Relaxed point defects in PdSeS (P212121)

Each is one defect in a periodic cell, named by the atoms that it adds and removes. Nearby atoms may have rearranged, and its site needn't be the most stable one. Unless it was free, the lattice is the bulk crystal's, which may come from another functional.

Pd in place of one Se atom (Pd17S16Se15, charge -1, atomic moments summing to 0.8 μB), loosely relaxed in r2SCAN+rVV10:
48
Lattice="5.621 -5.7302 -7.6473 5.621 5.7302 -7.6473 5.621 -5.7302 7.6473" pbc="T T T"
Se 11.982 -2.197 -12.224
Pd 8.632 -2.889 -11.393
Se 9.247 -0.594 -10.76
Se 7.738 -3.489 -8.36
Se 7.711 2.23 -8.402
Se 13.204 -3.49 -8.268
S 11.639 -0.709 -8.146
Pd 8.211 0 -7.567
Pd 11.017 -2.818 -7.336
Se 16.14 -5.085 -6.949
Se 10.484 0.701 -6.862
Se 10.482 -5.126 -6.787
S 8.657 -2.151 -6.781
Pd 6.792 -2.449 -5.263
S 13.568 -5.109 -4.463
S 8.013 -4.979 -4.478
Se 11.902 -2.235 -4.454
S 8.012 0.615 -4.542
Se 11.974 -7.963 -4.423
Pd 5.821 -0.006 -4.044
Pd 5.821 -5.629 -3.946
Pd 11.418 -5.714 -3.684
S 5.324 -3.319 -3.683
Pd 8.667 -2.939 -3.602
Se 3.636 -0.756 -3.25
S 5.197 2.147 -3.258
Se 9.12 -6.414 -3.1
S 10.851 -3.574 -2.997
Se 9.088 -0.634 -3.026
Se 7.66 -3.527 -0.765
S 11.677 -6.37 -0.656
S 11.706 -0.672 -0.675
S 6.049 -0.628 -0.606
Pd 11.05 -8.557 -0.082
Pd 8.233 -5.769 0.046
Pd 5.437 -2.799 -0.019
Pd 11.053 -2.82 -0.038
Pd 2.629 -0.021 0.019
Pd 8.236 -0.023 0.025
S 3.264 -2.178 0.626
S 8.864 -2.198 0.592
S 8.888 -7.921 0.665
Se 10.501 -5.07 0.743
S 7.938 -5.044 3.3
Pd 8.636 -8.631 3.509
Pd 2.973 -2.93 3.766
Pd 5.782 -5.703 4.001
S 5.107 -3.545 4.549
